Relaxed surfaces of Mn3Co4Ge (I4/mmm)

Miller indices refer to the conventional cell with roughly a = 4.0 Å, c = 11.5 Å. A slab's termination, or an adsorbate's site, needn't be the most stable one. Unless it was free, the lattice is the bulk crystal's, which may come from another functional.

A (113) slab (36 Co, 9 Ge and 27 Mn atoms, net moment 141.6 μB), relaxed in r2SCAN with the first 28 atoms held:
72
Lattice="5.6802 0 0 2.8401 14.227 0 0 0 24.2339" pbc="T T F"
Mn 2.84 8.535 10.257
Mn 5.68 8.553 10.271
Co 1.42 6.558 10.552
Co 4.26 6.558 10.552
Mn 2.84 4.562 10.832
Ge 5.68 4.562 10.832
Co 1.42 2.566 11.113
Co 4.26 2.566 11.113
Mn 2.84 0.589 11.408
Mn 5.68 0.571 11.394
Co 4.26 12.821 11.689
Co 7.1 12.821 11.689
Mn 2.84 10.825 11.97
Ge 5.68 10.825 11.97
Co 4.26 8.829 12.25
Co 7.1 8.829 12.25
Mn 5.68 6.834 12.531
Mn 2.84 6.852 12.545
Co 1.42 4.857 12.826
Co 4.26 4.857 12.826
Ge 2.84 2.861 13.107
Mn 5.68 2.861 13.107
Co 1.42 0.865 13.387
Co 4.26 0.865 13.387
Mn 2.84 13.116 13.682
Mn 5.68 13.097 13.669
Co 4.26 11.12 13.963
Co 7.1 11.12 13.963
Co 1.373 2.316 7.208
Co 4.307 2.316 7.208
Ge 2.84 0.126 7.436
Mn 5.68 0.165 7.384
Co 4.27 12.337 7.593
Co 7.091 12.337 7.593
Mn 5.68 10.243 7.987
Mn 2.84 10.296 8.008
Co 4.233 8.213 8.239
Co 7.128 8.213 8.239
Mn 5.68 6.235 8.576
Ge 2.84 6.266 8.59
Co 1.522 4.203 8.692
Co 4.158 4.203 8.692
Mn 2.84 2.232 9.166
Mn 5.68 2.327 9.186
Co 1.408 0.31 9.392
Co 4.272 0.31 9.392
Ge 2.84 12.544 9.695
Mn 5.68 12.54 9.658
Co 4.256 10.55 9.956
Co 7.104 10.55 9.956
Ge 2.84 9.116 14.241
Mn 5.68 9.129 14.257
Co 4.259 7.123 14.533
Co 7.102 7.123 14.533
Mn 5.68 5.138 14.837
Mn 2.84 5.121 14.854
Co 1.414 3.123 15.125
Co 4.266 3.123 15.125
Ge 5.68 1.172 15.324
Mn 2.84 1.155 15.356
Co 4.229 13.445 15.715
Co 7.132 13.445 15.715
Mn 2.84 11.357 15.925
Mn 5.68 11.431 15.93
Co 4.301 9.379 16.297
Co 7.059 9.379 16.297
Mn 2.84 7.38 16.511
Ge 5.68 7.388 16.455
Co 1.363 5.408 16.881
Co 4.317 5.408 16.881
Mn 5.68 3.3 17.059
Mn 2.84 3.418 17.099

A (217) slab (36 Co, 9 Ge and 27 Mn atoms, net moment 136.7 μB), relaxed in r2SCAN with the first 28 atoms held:
72
Lattice="8.5313 0 0 -0.9455 8.9312 0 0 0 24.9884" pbc="T T F"
Co 2.376 4.767 10.448
Mn 0.019 5.421 10.612
Co 6.177 6.073 10.758
Mn 3.804 6.725 10.905
Co 1.431 7.376 11.051
Mn 7.589 8.028 11.198
Co 5.232 8.682 11.361
Ge 3.804 0.403 11.508
Co 1.431 1.055 11.654
Mn 7.605 1.708 11.818
Co 5.232 2.36 11.964
Mn 2.859 3.012 12.111
Co 0.485 3.664 12.257
Mn 6.644 4.316 12.404
Co 4.286 4.969 12.568
Ge 1.913 5.621 12.714
Co -0.46 6.273 12.86
Mn 5.714 6.927 13.024
Co 3.341 7.579 13.171
Mn 0.968 8.231 13.317
Co 7.126 8.882 13.463
Mn 5.698 0.603 13.61
Co 3.341 1.257 13.774
Ge 0.968 1.909 13.92
Co 7.126 2.561 14.066
Mn 4.768 3.214 14.23
Co 2.395 3.866 14.377
Mn 0.022 4.518 14.523
Co 1.467 8.274 7.212
Mn -0.923 8.902 7.316
Co 6.099 0.645 7.523
Mn 3.735 1.356 7.576
Co 1.353 2.003 7.703
Ge 7.542 2.601 7.928
Co 5.249 3.264 8.006
Mn 2.871 3.971 8.206
Co 0.434 4.521 8.315
Mn 6.629 5.238 8.5
Co 4.249 5.969 8.619
Mn 1.841 6.499 8.827
Co -0.46 7.168 8.931
Co 3.393 8.401 9.046
Ge 5.754 7.824 9.134
Mn 1.932 0.206 9.368
Co 8.07 0.859 9.556
Mn 5.672 1.506 9.707
Co 3.322 2.177 9.836
Mn 0.945 2.814 9.981
Co 7.112 3.459 10.158
Ge 4.749 4.128 10.303
Co 6.191 5.176 14.653
Mn 3.802 5.804 14.86
Co 1.448 6.47 15.006
Ge 7.624 7.116 15.116
Co 5.254 7.767 15.252
Mn 2.892 8.43 15.45
Co 1.435 0.15 15.615
Mn 7.599 0.803 15.735
Co 5.211 1.493 15.996
Mn 2.839 2.099 15.993
Co 0.458 2.824 16.209
Ge 6.654 3.424 16.274
Co 4.343 4.01 16.522
Mn 1.965 4.683 16.673
Co -0.438 5.289 16.798
Mn 5.735 6.006 16.897
Co 3.388 6.694 17.135
Mn 0.981 7.332 17.244
Co 7.127 7.961 17.45
Ge 4.836 8.568 17.451
Co 3.51 0.389 17.676
Mn 1.065 1.099 17.844

A (301) slab (32 Co, 8 Ge and 24 Mn atoms, net moment 122.6 μB), relaxed in r2SCAN with the first 24 atoms held:
64
Lattice="4.0165 0 0 -2.0082 17.2078 0 0 0 24.7532" pbc="T T F"
Mn 0 2.372 10.467
Co 2.008 3.769 10.631
Ge 0 5.189 10.798
Co 2.008 6.61 10.965
Mn 0 8.007 11.129
Co 2.008 9.426 11.296
Mn 0 10.847 11.463
Co 2.008 12.267 11.63
Mn 0 13.687 11.797
Co 2.008 15.084 11.961
Ge 0 16.505 12.128
Co 0 0.717 12.295
Mn 2.008 2.114 12.459
Co 0 3.534 12.626
Mn 2.008 4.955 12.792
Co 0 6.375 12.959
Mn 2.008 7.795 13.126
Co 0 9.192 13.29
Ge 2.008 10.613 13.457
Co 0 12.033 13.624
Mn 2.008 13.43 13.788
Co 0 14.85 13.955
Mn 2.008 16.27 14.122
Co 2.008 0.483 14.289
Mn 0 8.446 7.127
Co 2.008 9.97 7.241
Mn 0 11.314 7.49
Co 2.008 12.76 7.547
Mn 0 14.207 7.82
Co 2.008 15.638 7.945
Ge 0 16.973 8.203
Co 0 1.123 8.269
Mn 2.008 2.534 8.494
Co 0 4.002 8.562
Mn 2.008 5.433 8.809
Co 0 6.806 8.956
Mn 2.008 8.288 9.145
Co 0 9.668 9.278
Ge 2.008 11.099 9.493
Co 0 12.504 9.618
Mn 2.008 13.906 9.761
Co 0 15.324 9.969
Mn 2.008 16.738 10.146
Co 2.008 0.944 10.31
Mn 0 1.903 14.496
Co 2.008 3.301 14.641
Ge 0 4.723 14.783
Co 2.008 6.14 14.974
Mn 0 7.532 15.15
Co 2.008 8.969 15.274
Mn 0 10.38 15.399
Co 2.008 11.829 15.758
Mn 0 13.251 15.762
Co 2.008 14.664 15.984
Ge 0 16.022 16.052
Co 0 0.163 16.312
Mn 2.008 1.595 16.431
Co 0 3.043 16.715
Mn 2.008 4.493 16.754
Co 0 5.919 17.041
Mn 2.008 7.401 17.113
Co 0 8.796 17.273
Ge 2.008 10.086 17.464
Co 0 11.466 17.505

A (215) slab (32 Co, 8 Ge and 24 Mn atoms, net moment 121 μB), relaxed in r2SCAN with the first 24 atoms held:
64
Lattice="8.5313 0 0 -3.804 7.6363 0 0 0 25.3851" pbc="T T F"
Mn 3.804 2.926 10.667
Co 6.177 3.57 10.847
Mn 0.019 4.214 11.026
Co 2.376 4.867 11.192
Ge 4.749 5.51 11.372
Co -1.409 6.153 11.552
Mn 0.949 6.807 11.718
Co 3.322 7.45 11.897
Mn 0.968 0.457 12.077
Co 3.341 1.101 12.257
Mn 5.714 1.744 12.437
Co -0.46 2.397 12.603
Ge 1.913 3.041 12.783
Co 4.286 3.684 12.963
Mn -1.888 4.337 13.128
Co 0.485 4.981 13.308
Mn 2.859 5.624 13.488
Co 5.232 6.268 13.668
Mn -0.927 6.911 13.848
Co 1.431 7.564 14.013
Ge 7.608 0.572 14.193
Co 1.45 1.215 14.373
Mn 3.807 1.868 14.539
Co 6.18 2.512 14.719
Ge 0.043 5.29 7.243
Co 2.372 5.901 7.316
Mn 4.737 6.621 7.472
Co -1.333 7.213 7.627
Mn 4.8 0.212 7.879
Co 7.13 0.957 7.999
Mn 1.016 1.537 8.178
Co 3.386 2.205 8.357
Ge 5.696 2.795 8.613
Co -0.504 3.442 8.638
Mn 1.866 4.124 8.918
Co 4.234 4.685 8.961
Mn -1.887 5.402 9.251
Co 0.482 6.054 9.468
Mn 2.888 6.676 9.573
Co -3.291 7.342 9.755
Ge 2.87 0.358 9.972
Co 5.238 0.978 10.156
Mn 7.599 1.641 10.297
Co 1.437 2.281 10.474
Mn 0.024 3.152 14.89
Co 2.385 3.811 15.086
Mn 4.756 4.436 15.277
Co -1.414 5.086 15.405
Ge 0.943 5.728 15.572
Co 3.326 6.379 15.802
Mn -2.84 7.037 15.99
Co 3.386 0.052 16.259
Mn 5.749 0.689 16.271
Co -0.413 1.402 16.593
Mn 1.941 1.962 16.613
Co 4.311 2.606 16.886
Ge 6.628 3.249 16.959
Co 0.437 3.828 17.2
Mn 2.788 4.583 17.376
Co 5.219 5.134 17.585
Mn -0.978 5.779 17.678
Co 1.319 6.565 17.872
Mn 3.82 7.145 18.085
Co 1.494 0.141 18.18

A (301) slab (32 Co, 8 Ge and 24 Mn atoms, net moment 122.2 μB), relaxed in r2SCAN with the first 24 atoms held:
64
Lattice="4.0165 0 0 -2.0082 17.2078 0 0 0 24.7505" pbc="T T F"
Mn 2.008 16.739 10.464
Co 2.008 0.952 10.631
Mn 0 2.372 10.798
Co 2.008 3.769 10.962
Ge 0 5.189 11.129
Co 2.008 6.61 11.296
Mn 0 8.007 11.46
Co 2.008 9.426 11.627
Mn 0 10.847 11.794
Co 2.008 12.267 11.961
Mn 0 13.687 12.128
Co 2.008 15.084 12.292
Ge 0 16.505 12.459
Co 0 0.717 12.626
Mn 2.008 2.114 12.79
Co 0 3.534 12.957
Mn 2.008 4.955 13.124
Co 0 6.375 13.29
Mn 2.008 7.795 13.457
Co 0 9.192 13.621
Ge 2.008 10.613 13.788
Co 0 12.033 13.955
Mn 2.008 13.43 14.119
Co 0 14.85 14.286
Ge 0 5.674 7.24
Co 2.008 6.984 7.268
Mn 0 8.402 7.481
Co 2.008 9.884 7.531
Mn 0 11.311 7.832
Co 2.008 12.764 7.872
Mn 0 14.211 8.156
Co 2.008 15.641 8.272
Ge 0 16.981 8.528
Co 0 1.135 8.616
Mn 2.008 2.556 8.799
Co 0 3.975 8.895
Mn 2.008 5.426 9.156
Co 0 6.839 9.325
Mn 2.008 8.271 9.433
Co 0 9.664 9.61
Ge 2.008 11.081 9.803
Co 0 12.504 9.944
Mn 2.008 13.902 10.092
Co 0 15.329 10.297
Mn 2.008 16.267 14.442
Co 2.008 0.473 14.615
Mn 0 1.897 14.822
Co 2.008 3.293 14.966
Ge 0 4.717 15.109
Co 2.008 6.128 15.291
Mn 0 7.542 15.483
Co 2.008 9.023 15.718
Mn 0 10.365 15.711
Co 2.008 11.783 15.987
Mn 0 13.247 16.101
Co 2.008 14.674 16.314
Ge 0 16.032 16.385
Co 0 0.16 16.636
Mn 2.008 1.588 16.761
Co 0 3.033 17.037
Mn 2.008 4.482 17.077
Co 0 5.898 17.36
Mn 2.008 7.345 17.432
Co 0 8.747 17.528

A (217) slab (36 Co, 9 Ge and 27 Mn atoms, net moment 136.9 μB), relaxed in r2SCAN with the first 28 atoms held:
72
Lattice="8.5313 0 0 -0.9455 8.9312 0 0 0 24.9888" pbc="T T F"
Mn 0.019 5.421 10.465
Co 6.177 6.073 10.612
Mn 3.804 6.725 10.758
Co 1.431 7.376 10.905
Mn 7.589 8.028 11.051
Co 5.232 8.682 11.215
Ge 3.804 0.403 11.361
Co 1.431 1.055 11.508
Mn 7.605 1.708 11.671
Co 5.232 2.36 11.818
Mn 2.859 3.012 11.964
Co 0.485 3.664 12.111
Mn 6.644 4.316 12.258
Co 4.286 4.969 12.421
Ge 1.913 5.621 12.568
Co -0.46 6.273 12.714
Mn 5.714 6.927 12.878
Co 3.341 7.579 13.024
Mn 0.968 8.231 13.171
Co 7.126 8.882 13.317
Mn 5.698 0.603 13.464
Co 3.341 1.257 13.627
Ge 0.968 1.909 13.774
Co 7.126 2.561 13.92
Mn 4.768 3.214 14.084
Co 2.395 3.866 14.23
Mn 0.022 4.518 14.377
Co 6.18 5.17 14.523
Mn -0.875 8.893 7.188
Co 6.112 0.627 7.366
Mn 3.68 1.246 7.429
Co 1.315 2.097 7.583
Ge 7.502 2.58 7.79
Co 5.203 3.215 7.81
Mn 2.88 3.941 8.074
Co 0.442 4.528 8.157
Mn 6.619 5.212 8.345
Co 4.27 5.948 8.471
Mn 1.848 6.566 8.599
Co -0.501 7.149 8.818
Ge 5.725 7.829 8.991
Co 3.406 8.445 9.041
Mn 1.922 0.199 9.25
Co 8.076 0.856 9.4
Mn 5.676 1.513 9.551
Co 3.32 2.163 9.685
Mn 0.946 2.821 9.852
Co 7.112 3.462 10.008
Ge 4.746 4.123 10.153
Co 2.383 4.783 10.287
Mn 3.8 5.802 14.716
Co 1.449 6.467 14.859
Ge 7.623 7.122 14.975
Co 5.25 7.769 15.113
Mn 2.898 8.422 15.299
Co 1.46 0.146 15.46
Mn 7.639 0.771 15.541
Mn 2.828 2.109 15.834
Co 5.238 1.484 15.899
Co 0.434 2.777 16.079
Ge 6.669 3.488 16.136
Co 4.332 4.014 16.367
Mn 1.944 4.666 16.531
Co -0.433 5.334 16.657
Mn 5.739 6.018 16.778
Co 3.376 6.666 16.98
Mn 0.993 7.344 17.103
Co 7.141 8.016 17.285
Ge 4.814 8.481 17.383
Co 3.531 0.429 17.492
Co 7.006 1.636 17.64
Mn 1.018 1.097 17.707

A (113) slab (36 Co, 9 Ge and 27 Mn atoms, net moment 140.8 μB), relaxed in r2SCAN:
72
Lattice="5.6802 0 0 2.8401 14.227 0 0 0 24.5287" pbc="T T F"
Mn 5.68 6.881 7.09
Co 1.518 4.973 7.476
Co 4.162 4.973 7.476
Mn 5.68 2.988 7.696
Ge 2.84 2.929 7.782
Co 1.439 0.943 7.918
Co 4.241 0.943 7.918
Mn 5.68 13.104 8.276
Mn 2.84 13.153 8.291
Co 4.243 11.059 8.492
Co 7.117 11.059 8.492
Ge 2.84 9.139 8.864
Mn 5.68 9.077 8.881
Co 1.541 7.117 9.007
Co 4.139 7.117 9.007
Mn 5.68 5.199 9.399
Mn 2.84 5.102 9.473
Co 1.406 3.163 9.713
Co 4.274 3.163 9.713
Mn 2.84 1.166 9.973
Ge 5.68 1.175 10.001
Co 4.254 13.404 10.246
Co 7.107 13.404 10.246
Mn 2.84 11.387 10.523
Mn 5.68 11.41 10.506
Co 4.261 9.406 10.837
Co 7.099 9.406 10.837
Mn 2.84 7.418 11.122
Ge 5.68 7.416 11.127
Co 1.409 5.439 11.413
Co 4.271 5.439 11.413
Mn 2.84 3.449 11.715
Mn 5.68 3.43 11.703
Co 1.424 1.451 11.999
Co 4.256 1.451 11.999
Mn 2.84 13.687 12.264
Ge 5.68 13.687 12.264
Co 4.264 11.695 12.53
Co 7.096 11.695 12.53
Mn 2.84 9.716 12.825
Mn 5.68 9.697 12.813
Co 4.25 7.707 13.116
Co 7.111 7.707 13.116
Ge 2.84 5.73 13.402
Mn 5.68 5.728 13.406
Co 1.421 3.74 13.692
Co 4.259 3.74 13.692
Mn 2.84 1.736 14.023
Mn 5.68 1.759 14.006
Co 4.254 13.969 14.282
Co 7.107 13.969 14.282
Ge 2.84 11.971 14.528
Mn 5.68 11.98 14.556
Co 4.246 9.983 14.815
Co 7.114 9.983 14.815
Mn 2.84 7.947 15.13
Mn 5.68 8.044 15.056
Co 1.299 6.029 15.522
Co 4.381 6.029 15.522
Mn 2.84 4.069 15.648
Ge 5.68 4.007 15.665
Co 1.403 2.087 16.037
Co 4.277 2.087 16.037
Mn 2.84 14.22 16.237
Mn 2.84 0.042 16.252
Co 4.279 12.204 16.611
Co 7.081 12.204 16.611
Ge 5.68 10.217 16.747
Mn 2.84 10.158 16.832
Co 4.358 8.173 17.052
Co 7.002 8.173 17.052
Mn 2.84 6.265 17.438

A (312) slab (36 Co, 9 Ge and 27 Mn atoms, net moment 138.5 μB), relaxed in r2SCAN:
72
Lattice="6.3655 0 0 1.2968 11.646 0 0 0 25.4421" pbc="T T F"
Mn 1.235 3.411 7.124
Co 0.567 1.028 7.416
Co 4.626 7.275 7.511
Mn 3.88 4.533 7.686
Ge 1.371 10.342 7.828
Co 3.21 2.117 7.991
Co 6.888 8.077 8.092
Mn 6.41 5.598 8.346
Mn 3.796 11.359 8.334
Co 5.7 3.171 8.594
Co 3.193 8.921 8.65
Mn 5.086 0.824 9.026
Ge 2.518 6.655 9
Co 1.944 4.332 9.249
Co 5.742 10.04 9.189
Mn 1.291 1.963 9.55
Mn 5.106 7.768 9.732
Co 4.469 5.435 9.892
Co 1.935 11.241 9.954
Ge 3.834 3.05 10.23
Mn 1.307 8.885 10.269
Co 3.168 0.691 10.524
Co 7.022 6.518 10.547
Mn 6.364 4.147 10.815
Mn 3.861 9.989 10.845
Co 5.742 1.802 11.159
Co 3.195 7.621 11.184
Mn 2.564 5.259 11.459
Ge 6.38 11.103 11.503
Co 1.921 2.907 11.758
Co 5.757 8.757 11.824
Mn 1.27 0.561 12.112
Mn 5.129 6.374 12.107
Co 4.479 4.021 12.398
Co 1.94 9.864 12.438
Mn 3.831 1.667 12.721
Ge 1.297 7.49 12.721
Co 0.654 5.117 13.004
Co 4.48 10.96 13.044
Mn 6.392 2.774 13.33
Mn 3.831 8.606 13.336
Co 3.202 6.224 13.618
Co 5.742 0.427 13.684
Ge 2.579 3.878 13.939
Mn 6.395 9.722 13.983
Co 1.92 1.533 14.283
Co 5.764 7.36 14.258
Mn 5.098 4.992 14.597
Mn 2.595 10.834 14.627
Co 4.495 2.644 14.918
Co 1.937 8.463 14.895
Ge 3.829 0.285 15.213
Mn 1.287 6.095 15.173
Co 0.659 3.739 15.488
Co 4.49 9.546 15.55
Mn 3.853 7.213 15.71
Mn 6.371 1.371 15.892
Co 7.015 10.649 16.193
Co 3.217 4.941 16.253
Mn 2.577 2.511 16.416
Ge 6.441 8.326 16.443
Co 1.962 0.164 16.848
Co 5.766 6.059 16.792
Mn 5.163 3.622 17.108
Mn 2.549 9.383 17.096
Co 2.071 6.904 17.35
Co 4.453 1.218 17.451
Ge 1.222 4.639 17.614
Mn 5.079 10.448 17.756
Co 4.333 7.706 17.931
Co 0.73 2.307 18.027
Mn 1.359 11.57 18.318

A (215) slab (32 Co, 8 Ge and 24 Mn atoms, net moment 122.1 μB), relaxed in r2SCAN with the first 24 atoms held:
64
Lattice="8.5313 0 0 -3.804 7.6363 0 0 0 25.3851" pbc="T T F"
Ge 0 5.281 10.667
Co 2.373 5.925 10.847
Mn 4.731 6.578 11.012
Co -1.428 7.222 11.192
Mn 4.749 0.229 11.372
Co 7.123 0.872 11.552
Mn 0.964 1.516 11.732
Co 3.322 2.169 11.897
Ge 5.695 2.812 12.077
Co -0.463 3.456 12.257
Mn 1.894 4.109 12.423
Co 4.267 4.752 12.603
Mn -1.891 5.396 12.783
Co 0.482 6.039 12.963
Mn 2.855 6.683 13.142
Co -3.319 7.336 13.308
Ge 2.859 0.343 13.488
Co 5.232 0.986 13.668
Mn 7.589 1.639 13.834
Co 1.431 2.283 14.013
Mn 3.804 2.926 14.193
Co 6.177 3.57 14.373
Mn 0.019 4.214 14.553
Co 2.376 4.867 14.719
Mn 4.741 7.592 7.167
Co 2.449 0.651 7.33
Mn 4.86 1.266 7.494
Co 7.222 2.071 7.684
Ge 1.03 2.554 7.886
Co 3.321 3.206 7.955
Mn 5.662 3.936 8.165
Co -0.463 4.486 8.291
Mn 1.907 5.148 8.553
Co 4.251 5.823 8.742
Mn -1.88 6.457 8.923
Co 0.457 7.077 9.029
Ge 6.638 0.12 9.281
Co 0.471 0.759 9.427
Mn 2.861 1.4 9.584
Co 5.235 2.049 9.756
Mn -0.946 2.719 9.97
Co 1.426 3.334 10.137
Mn 3.808 3.976 10.292
Co 6.164 4.646 10.479
Ge 4.745 5.517 14.875
Co -1.415 6.166 15.079
Mn 0.936 6.793 15.297
Co 3.318 7.44 15.425
Mn 0.959 0.436 15.604
Co 3.327 1.108 15.813
Mn 5.702 1.727 15.941
Co -0.453 2.434 16.347
Ge 1.969 3.067 16.266
Co 4.318 3.697 16.513
Mn -1.927 4.38 16.576
Co 0.46 4.886 16.879
Mn 2.817 5.611 17.023
Co 5.204 6.252 17.228
Mn -0.937 6.925 17.412
Co 1.458 7.595 17.595
Ge 7.598 0.405 17.732
Co 1.3 1.311 17.813
Mn 3.809 1.932 18.077
Co 6.361 2.475 18.078

A (112) slab (20 Co, 5 Ge and 15 Mn atoms, net moment 77 μB), relaxed in r2SCAN with the first 16 atoms held:
40
Lattice="5.6802 0 0 0 6.3655 0 0 0 26.3556" pbc="T T F"
Co 1.42 3.185 10.947
Co 4.26 3.185 10.947
Mn 0 1.272 11.58
Mn 2.84 1.292 11.59
Co 1.42 5.745 12.223
Co 4.26 5.745 12.223
Mn 0 3.831 12.856
Ge 2.84 3.831 12.856
Co 1.42 1.918 13.489
Co 4.26 1.918 13.489
Mn 0 0.025 14.132
Mn 2.84 0.005 14.122
Co 1.42 4.478 14.765
Co 4.26 4.478 14.765
Ge 0 2.564 15.398
Mn 2.84 2.564 15.398
Co 1.349 2.204 7.155
Co 4.331 2.204 7.155
Mn 0 0.066 7.68
Ge 2.84 0.079 7.728
Co 1.502 4.378 8.245
Co 4.178 4.378 8.245
Mn 2.84 2.505 9.069
Mn 0 2.588 9.084
Co 1.412 0.632 9.642
Co 4.268 0.632 9.642
Ge 0 5.092 10.323
Mn 2.84 5.089 10.287
Co 1.417 0.645 16.032
Co 4.263 0.645 16.032
Mn 0 5.105 16.717
Mn 2.84 5.125 16.699
Co 1.428 3.18 17.346
Co 4.253 3.18 17.346
Mn 0 1.278 17.926
Ge 2.84 1.283 17.887
Co 1.454 5.78 18.671
Co 4.226 5.78 18.671
Mn 2.84 3.724 19.207
Mn 0 3.82 19.23
